Relaxed structures from a DFT study of PF3 adsorbed on Si-terminated NiSi2(111)

They can include metastable forms and reference structures, such as a clean host or a free molecule. Learned potentials proposed many of the starting structures, and made any amorphous part.

A slab (F3Ni36PSi72), relaxed in rev-vdW-DF2 with the first 54 atoms held:
112
Lattice="11.5344 0 0 -5.7672 9.9891 0 0 0 27.5" pbc="T T F"
Si 0 2.22 6
Si 3.845 2.22 6
Si 7.69 2.22 6
Si -1.922 5.55 6
Si 1.922 5.55 6
Si 5.767 5.55 6
Si -3.845 8.879 6
Si 0 8.879 6
Si 3.845 8.879 6
Ni 1.922 1.11 6.785
Ni 5.767 1.11 6.785
Ni 9.612 1.11 6.785
Ni 0 4.44 6.785
Ni 3.845 4.44 6.785
Ni 7.69 4.44 6.785
Ni -1.922 7.769 6.785
Ni 1.922 7.769 6.785
Ni 5.767 7.769 6.785
Si 0 0 7.57
Si 3.845 0 7.57
Si 7.69 0 7.57
Si -1.922 3.33 7.57
Si 1.922 3.33 7.57
Si 5.767 3.33 7.57
Si -3.845 6.659 7.57
Si 0 6.659 7.57
Si 3.845 6.659 7.57
Si 1.922 1.11 9.139
Si 5.767 1.11 9.139
Si 9.612 1.11 9.139
Si 0 4.44 9.139
Si 3.845 4.44 9.139
Si 7.69 4.44 9.139
Si -1.922 7.769 9.139
Si 1.922 7.769 9.139
Si 5.767 7.769 9.139
Ni 0 0 9.924
Ni 3.845 0 9.924
Ni 7.69 0 9.924
Ni -1.922 3.33 9.924
Ni 1.922 3.33 9.924
Ni 5.767 3.33 9.924
Ni -3.845 6.659 9.924
Ni 0 6.659 9.924
Ni 3.845 6.659 9.924
Si 0 2.22 10.709
Si 3.845 2.22 10.709
Si 7.69 2.22 10.709
Si -1.922 5.55 10.709
Si 1.922 5.55 10.709
Si 5.767 5.55 10.709
Si -3.845 8.879 10.709
Si 0 8.879 10.709
Si 3.845 8.879 10.709
Si -1.89 3.311 12.274
Si 1.957 3.311 12.272
Si 5.799 3.31 12.272
Si -3.812 6.641 12.272
Si 0.034 6.641 12.272
Si 3.878 6.64 12.274
Si -5.733 9.968 12.272
Si -1.889 9.97 12.273
Si 1.955 9.968 12.272
Ni 0.04 2.197 13.059
Ni 3.881 2.201 13.065
Ni 7.722 2.197 13.059
Ni -1.886 5.533 13.06
Ni 1.958 5.529 13.068
Ni 5.803 5.529 13.067
Ni -3.81 8.858 13.065
Ni 0.037 8.858 13.064
Ni 3.88 8.859 13.069
Si 1.966 1.085 13.85
Si 9.651 1.09 13.847
Si 0.037 4.416 13.847
Si 7.729 4.417 13.847
Si 5.8 1.085 13.852
Si 3.883 4.417 13.854
Si 1.96 7.748 13.854
Si 5.806 7.748 13.854
Si -1.884 7.753 13.852
Si 0.089 2.168 15.433
Si 3.9 2.195 15.447
Si 7.709 2.168 15.435
Si 1.969 5.514 15.447
Si 5.829 5.514 15.447
Si -1.868 5.558 15.435
Si -3.795 8.844 15.447
Si 0.059 8.845 15.448
Si 3.899 8.857 15.447
Ni 1.987 1.073 16.165
Ni 5.812 1.073 16.167
Ni 9.668 1.089 16.154
Ni 0.046 4.402 16.154
Ni 3.899 4.409 16.163
Ni 7.754 4.403 16.153
Ni -1.868 7.749 16.167
Ni 1.979 7.737 16.162
Ni 5.821 7.737 16.163
Si -1.868 3.298 16.797
Si 1.971 3.301 16.904
Si 5.827 3.302 16.907
Si -3.791 6.621 16.907
Si 0.053 6.621 16.907
Si 3.898 6.628 16.864
Si -5.718 9.961 16.904
Si -1.869 9.958 16.879
Si 1.982 9.963 16.907
P -1.87 3.304 19.154
F -0.663 2.613 19.879
F 8.468 2.607 19.891
F -1.87 4.692 19.884

A slab (F3Ni36PSi72), relaxed in rev-vdW-DF2 with the first 54 atoms held:
112
Lattice="11.5344 0 0 -5.7672 9.9891 0 0 0 27.5" pbc="T T F"
Si 0 2.22 6
Si 3.845 2.22 6
Si 7.69 2.22 6
Si -1.922 5.55 6
Si 1.922 5.55 6
Si 5.767 5.55 6
Si -3.845 8.879 6
Si 0 8.879 6
Si 3.845 8.879 6
Ni 1.922 1.11 6.785
Ni 5.767 1.11 6.785
Ni 9.612 1.11 6.785
Ni 0 4.44 6.785
Ni 3.845 4.44 6.785
Ni 7.69 4.44 6.785
Ni -1.922 7.769 6.785
Ni 1.922 7.769 6.785
Ni 5.767 7.769 6.785
Si 0 0 7.57
Si 3.845 0 7.57
Si 7.69 0 7.57
Si -1.922 3.33 7.57
Si 1.922 3.33 7.57
Si 5.767 3.33 7.57
Si -3.845 6.659 7.57
Si 0 6.659 7.57
Si 3.845 6.659 7.57
Si 1.922 1.11 9.139
Si 5.767 1.11 9.139
Si 9.612 1.11 9.139
Si 0 4.44 9.139
Si 3.845 4.44 9.139
Si 7.69 4.44 9.139
Si -1.922 7.769 9.139
Si 1.922 7.769 9.139
Si 5.767 7.769 9.139
Ni 0 0 9.924
Ni 3.845 0 9.924
Ni 7.69 0 9.924
Ni -1.922 3.33 9.924
Ni 1.922 3.33 9.924
Ni 5.767 3.33 9.924
Ni -3.845 6.659 9.924
Ni 0 6.659 9.924
Ni 3.845 6.659 9.924
Si 0 2.22 10.709
Si 3.845 2.22 10.709
Si 7.69 2.22 10.709
Si -1.922 5.55 10.709
Si 1.922 5.55 10.709
Si 5.767 5.55 10.709
Si -3.845 8.879 10.709
Si 0 8.879 10.709
Si 3.845 8.879 10.709
Si -1.889 3.311 12.273
Si 1.957 3.31 12.273
Si 5.802 3.31 12.273
Si -3.811 6.641 12.271
Si 0.034 6.64 12.273
Si 3.879 6.641 12.273
Si -5.733 9.97 12.27
Si -1.889 9.97 12.271
Si 1.956 9.971 12.273
Ni 0.038 2.198 13.061
Ni 3.88 2.197 13.061
Ni 7.727 2.199 13.066
Ni -1.887 5.531 13.061
Ni 1.959 5.529 13.065
Ni 5.805 5.531 13.061
Ni -3.808 8.859 13.065
Ni 0.034 8.858 13.061
Ni 3.884 8.858 13.061
Si 0.036 4.417 13.844
Si 3.886 4.416 13.843
Si 1.961 7.751 13.843
Si 1.961 1.088 13.856
Si 5.805 1.087 13.855
Si 9.652 1.087 13.854
Si 7.729 4.419 13.855
Si -1.884 7.748 13.856
Si 5.807 7.748 13.856
Si 0.056 2.188 15.443
Si 3.899 2.187 15.444
Si 7.744 2.189 15.45
Si -1.868 5.521 15.444
Si 1.978 5.519 15.448
Si 5.824 5.521 15.444
Si -3.791 8.849 15.447
Si 0.052 8.849 15.444
Si 3.902 8.849 15.443
Ni 0.05 4.406 16.138
Ni 3.906 4.405 16.135
Ni 1.978 7.745 16.136
Ni 1.977 1.078 16.161
Ni 5.822 1.079 16.16
Ni 9.668 1.079 16.158
Ni 7.745 4.41 16.16
Ni -1.87 7.74 16.16
Ni 5.823 7.74 16.161
Si -1.866 3.3 16.888
Si 1.978 3.305 16.896
Si 5.82 3.301 16.889
Si -3.79 6.628 16.889
Si 0.058 6.628 16.896
Si 3.895 6.626 16.896
Si -5.713 9.959 16.886
Si -1.867 9.96 16.889
Si 1.977 9.957 16.888
P 1.977 5.535 19.305
F 3.167 4.838 20.111
F 0.774 4.861 20.112
F 1.99 6.922 20.097

A slab (F3Ni36PSi72), relaxed in rev-vdW-DF2 with the first 54 atoms held:
112
Lattice="11.5344 0 0 -5.7672 9.9891 0 0 0 27.5" pbc="T T F"
Si 0 2.22 6
Si 3.845 2.22 6
Si 7.69 2.22 6
Si -1.922 5.55 6
Si 1.922 5.55 6
Si 5.767 5.55 6
Si -3.845 8.879 6
Si 0 8.879 6
Si 3.845 8.879 6
Ni 1.922 1.11 6.785
Ni 5.767 1.11 6.785
Ni 9.612 1.11 6.785
Ni 0 4.44 6.785
Ni 3.845 4.44 6.785
Ni 7.69 4.44 6.785
Ni -1.922 7.769 6.785
Ni 1.922 7.769 6.785
Ni 5.767 7.769 6.785
Si 0 0 7.57
Si 3.845 0 7.57
Si 7.69 0 7.57
Si -1.922 3.33 7.57
Si 1.922 3.33 7.57
Si 5.767 3.33 7.57
Si -3.845 6.659 7.57
Si 0 6.659 7.57
Si 3.845 6.659 7.57
Si 1.922 1.11 9.139
Si 5.767 1.11 9.139
Si 9.612 1.11 9.139
Si 0 4.44 9.139
Si 3.845 4.44 9.139
Si 7.69 4.44 9.139
Si -1.922 7.769 9.139
Si 1.922 7.769 9.139
Si 5.767 7.769 9.139
Ni 0 0 9.924
Ni 3.845 0 9.924
Ni 7.69 0 9.924
Ni -1.922 3.33 9.924
Ni 1.922 3.33 9.924
Ni 5.767 3.33 9.924
Ni -3.845 6.659 9.924
Ni 0 6.659 9.924
Ni 3.845 6.659 9.924
Si 0 2.22 10.709
Si 3.845 2.22 10.709
Si 7.69 2.22 10.709
Si -1.922 5.55 10.709
Si 1.922 5.55 10.709
Si 5.767 5.55 10.709
Si -3.845 8.879 10.709
Si 0 8.879 10.709
Si 3.845 8.879 10.709
Si -1.896 3.309 12.263
Si 1.957 3.31 12.263
Si 5.798 3.325 12.279
Si -3.82 6.645 12.273
Si 0.031 6.647 12.263
Si 3.883 6.644 12.272
Si -5.735 9.964 12.272
Si -1.903 9.965 12.279
Si 1.969 9.962 12.279
Ni 0.032 2.206 13.042
Ni 3.882 2.199 13.047
Ni 7.719 2.197 13.049
Ni -1.886 5.528 13.044
Ni 1.95 5.529 13.042
Ni 0.035 8.866 13.049
Ni 5.801 5.556 13.109
Ni -3.833 8.847 13.109
Ni 3.904 8.845 13.108
Si 1.96 1.096 13.832
Si 9.646 1.094 13.835
Si 0.036 4.419 13.833
Si 3.876 4.414 13.833
Si 7.729 4.414 13.835
Si -1.881 7.748 13.835
Si 1.953 7.748 13.835
Si 5.802 1.09 13.851
Si 5.806 7.747 13.995
Si 0.05 2.211 15.396
Si 3.908 2.184 15.429
Si 7.731 2.184 15.431
Si -1.853 5.509 15.398
Si 1.955 5.511 15.397
Si 0.052 8.861 15.431
Si 5.816 5.548 15.506
Si -3.819 8.838 15.505
Si 3.925 8.833 15.506
Ni 1.979 1.092 16.121
Ni 9.66 1.088 16.124
Ni 0.051 4.41 16.148
Ni 3.889 4.4 16.121
Ni 7.747 4.402 16.124
Ni -1.861 7.739 16.124
Ni 1.966 7.739 16.124
Ni 5.82 1.08 16.159
Ni 5.823 7.738 16.507
Si 0.054 0.131 16.936
Si -1.872 3.3 16.862
Si 1.973 3.301 16.857
Si 5.818 3.294 16.912
Si -3.655 6.55 16.931
Si 3.759 6.548 16.936
Si 0.051 6.631 16.862
Si -1.866 9.964 16.912
Si 1.968 9.963 16.907
P 5.814 7.743 18.652
F 5.817 6.37 19.443
F -4.53 8.428 19.443
F 4.625 8.43 19.441

A slab (F3Ni36PSi72), relaxed in rev-vdW-DF2 with the first 54 atoms held:
112
Lattice="11.5344 0 0 -5.7672 9.9891 0 0 0 27.5" pbc="T T F"
Si 0 2.22 6
Si 3.845 2.22 6
Si 7.69 2.22 6
Si -1.922 5.55 6
Si 1.922 5.55 6
Si 5.767 5.55 6
Si -3.845 8.879 6
Si 0 8.879 6
Si 3.845 8.879 6
Ni 1.922 1.11 6.785
Ni 5.767 1.11 6.785
Ni 9.612 1.11 6.785
Ni 0 4.44 6.785
Ni 3.845 4.44 6.785
Ni 7.69 4.44 6.785
Ni -1.922 7.769 6.785
Ni 1.922 7.769 6.785
Ni 5.767 7.769 6.785
Si 0 0 7.57
Si 3.845 0 7.57
Si 7.69 0 7.57
Si -1.922 3.33 7.57
Si 1.922 3.33 7.57
Si 5.767 3.33 7.57
Si -3.845 6.659 7.57
Si 0 6.659 7.57
Si 3.845 6.659 7.57
Si 1.922 1.11 9.139
Si 5.767 1.11 9.139
Si 9.612 1.11 9.139
Si 0 4.44 9.139
Si 3.845 4.44 9.139
Si 7.69 4.44 9.139
Si -1.922 7.769 9.139
Si 1.922 7.769 9.139
Si 5.767 7.769 9.139
Ni 0 0 9.924
Ni 3.845 0 9.924
Ni 7.69 0 9.924
Ni -1.922 3.33 9.924
Ni 1.922 3.33 9.924
Ni 5.767 3.33 9.924
Ni -3.845 6.659 9.924
Ni 0 6.659 9.924
Ni 3.845 6.659 9.924
Si 0 2.22 10.709
Si 3.845 2.22 10.709
Si 7.69 2.22 10.709
Si -1.922 5.55 10.709
Si 1.922 5.55 10.709
Si 5.767 5.55 10.709
Si -3.845 8.879 10.709
Si 0 8.879 10.709
Si 3.845 8.879 10.709
Si -1.889 3.31 12.273
Si 1.957 3.309 12.273
Si 5.8 3.31 12.273
Si -3.811 6.64 12.273
Si 0.034 6.64 12.273
Si 3.879 6.641 12.271
Si -5.734 9.969 12.271
Si -1.889 9.971 12.273
Si 1.957 9.969 12.27
Ni 0.035 2.197 13.061
Ni 3.881 2.199 13.066
Ni 7.728 2.197 13.061
Ni -1.886 5.528 13.065
Ni 1.96 5.531 13.061
Ni 5.803 5.531 13.061
Ni -3.811 8.858 13.061
Ni 0.039 8.857 13.061
Ni 3.881 8.858 13.065
Si 0.041 4.416 13.843
Si 7.726 4.416 13.844
Si -1.884 7.75 13.844
Si 1.96 1.087 13.855
Si 5.807 1.087 13.854
Si 9.651 1.087 13.856
Si 3.884 4.418 13.855
Si 1.961 7.747 13.856
Si 5.805 7.747 13.856
Si 0.054 2.186 15.444
Si 3.899 2.188 15.45
Si 7.745 2.187 15.443
Si -1.867 5.518 15.448
Si 1.979 5.52 15.444
Si 5.821 5.52 15.444
Si -3.793 8.847 15.444
Si 0.056 8.847 15.443
Si 3.898 8.848 15.447
Ni 0.061 4.404 16.135
Ni 7.739 4.405 16.137
Ni -1.868 7.744 16.138
Ni 1.977 1.077 16.16
Ni 5.823 1.078 16.158
Ni 9.666 1.077 16.161
Ni 3.9 4.409 16.16
Ni 1.978 7.739 16.161
Ni 5.819 7.739 16.16
Si -1.867 3.304 16.896
Si 1.974 3.3 16.889
Si 5.823 3.299 16.888
Si -3.788 6.626 16.897
Si 0.05 6.624 16.896
Si 3.899 6.627 16.889
Si -5.713 9.958 16.889
Si -1.868 9.956 16.888
Si 1.976 9.958 16.886
P -1.871 5.518 19.31
F -0.674 4.828 20.112
F 8.467 4.827 20.11
F -1.872 6.899 20.112
